Relaxed crystal structures

MgMnSnSe4 (Imma), relaxed in r2SCAN:
{"group": "Imma", "cell": {"a": 7.846, "b": 7.969, "c": 11.032}, "sites": [["Sn", "4a", 0, 0, 0], ["Mg", "4d", 0.25, 0.25, 0.75], ["Mn", "4e", 0, 0.25, 0.3578], ["Se", "8h", 0, -0.0185, 0.2415], ["Se", "8i", 0.2428, 0.25, -0.0036]]}

CsMnNbSe4 (I-4), relaxed in r2SCAN:
{"group": "I-4", "cell": {"a": 8.797, "c": 6.146}, "sites": [["Nb", "2a", 0, 0, 0], ["Mn", "2b", 0, 0, 0.5], ["Cs", "2c", 0, 0.5, 0.25], ["Se", "8g", 0.1906, 0.11, 0.2347]]}

CsMnSbSe4 (I-4), relaxed in r2SCAN:
{"group": "I-4", "cell": {"a": 8.776, "c": 6.432}, "sites": [["Sb", "2a", 0, 0, 0], ["Mn", "2b", 0, 0, 0.5], ["Cs", "2c", 0, 0.5, 0.25], ["Se", "8g", 0.1888, 0.1183, 0.2407]]}

Tl2MnSe4 (I-42d), relaxed in r2SCAN:
{"group": "I-42d", "cell": {"a": 11.118, "c": 7.183}, "sites": [["Mn", "4a", 0, 0, 0], ["Tl", "8d", 0.3158, 0.25, 0.125], ["Se", "16e", 0.037, 0.167, 0.2307]]}

Tl2MnSe4 (I-4c2), relaxed in r2SCAN:
{"group": "I-4c2", "cell": {"a": 10.366, "c": 8.989}, "sites": [["Mn", "4b", 0, 0, 0], ["Tl", "8h", 0.3399, 0.8399, 0], ["Se", "16i", 0.1908, 0.0775, 0.153]]}

Tl2MnSe4 (I-4), relaxed in r2SCAN:
{"group": "I-4", "cell": {"a": 5.86, "c": 11.924}, "sites": [["Mn", "2a", 0, 0, 0], ["Tl", "2b", 0, 0, 0.5], ["Tl", "2c", 0, 0.5, 0.25], ["Se", "8g", 0.2647, 0.2122, 0.1316]]}

CuMnSbSe4 (P222), relaxed in r2SCAN:
{"group": "P222", "cell": {"a": 5.52, "b": 5.686, "c": 5.755}, "sites": [["Mn", "1a", 0, 0, 0], ["Sb", "1f", 0.5, 0, 0.5], ["Cu", "1g", 0, 0.5, 0.5], ["Se", "4u", 0.2559, 0.2766, 0.2413]]}

HgMnSnSe4 (P222), relaxed in r2SCAN:
{"group": "P222", "cell": {"a": 5.663, "b": 6.018, "c": 5.864}, "sites": [["Mn", "1a", 0, 0, 0], ["Sn", "1f", 0.5, 0, 0.5], ["Hg", "1g", 0, 0.5, 0.5], ["Se", "4u", 0.2736, 0.2541, 0.2268]]}
